Relaxed crystal structures

NaAu2 (Fd-3m), relaxed in r2SCAN:
{"group": "Fd-3m", "origin": 2, "cell": {"a": 7.847}, "sites": [["Na", "8b", 0.375, 0.375, 0.375], ["Au", "16c", 0, 0, 0]]}

RbAu5 (P6/mmm), relaxed in r2SCAN:
{"group": "P6/mmm", "cell": {"a": 5.83, "c": 4.478}, "sites": [["Rb", "1a", 0, 0, 0], ["Au", "2c", "1/3", "2/3", 0], ["Au", "3g", 0.5, 0, 0.5]]}

KCu2Au3 (P6/mmm), relaxed in r2SCAN:
{"group": "P6/mmm", "cell": {"a": 5.671, "c": 4.105}, "sites": [["K", "1a", 0, 0, 0], ["Cu", "2c", "1/3", "2/3", 0], ["Au", "3g", 0.5, 0, 0.5]]}

NaAu2 (P63/mmc), relaxed in r2SCAN:
{"group": "P6_3/mmc", "cell": {"a": 5.536, "c": 9.18}, "sites": [["Na", "4f", "1/3", "2/3", 0.0615], ["Au", "2a", 0, 0, 0], ["Au", "6h", 0.8306, 0.6612, 0.25]]}

LiAu2 (Fd-3m), relaxed in r2SCAN:
{"group": "Fd-3m", "origin": 2, "cell": {"a": 7.722}, "sites": [["Li", "8b", 0.375, 0.375, 0.375], ["Au", "16c", 0, 0, 0]]}

KAu2 (Fd-3m), relaxed in r2SCAN:
{"group": "Fd-3m", "origin": 2, "cell": {"a": 8.136}, "sites": [["K", "8b", 0.375, 0.375, 0.375], ["Au", "16c", 0, 0, 0]]}

KNaCuAu3 (R3m), relaxed in r2SCAN:
{"group": "R3m", "cell": {"a": 5.666, "c": 12.961}, "sites": [["Na", "3a", 0, 0, 0.375], ["K", "3a", 0, 0, 0.6231], ["Cu", "3a", 0, 0, 0.001], ["Au", "9b", 0.5006, 0.4994, 0.5008]]}
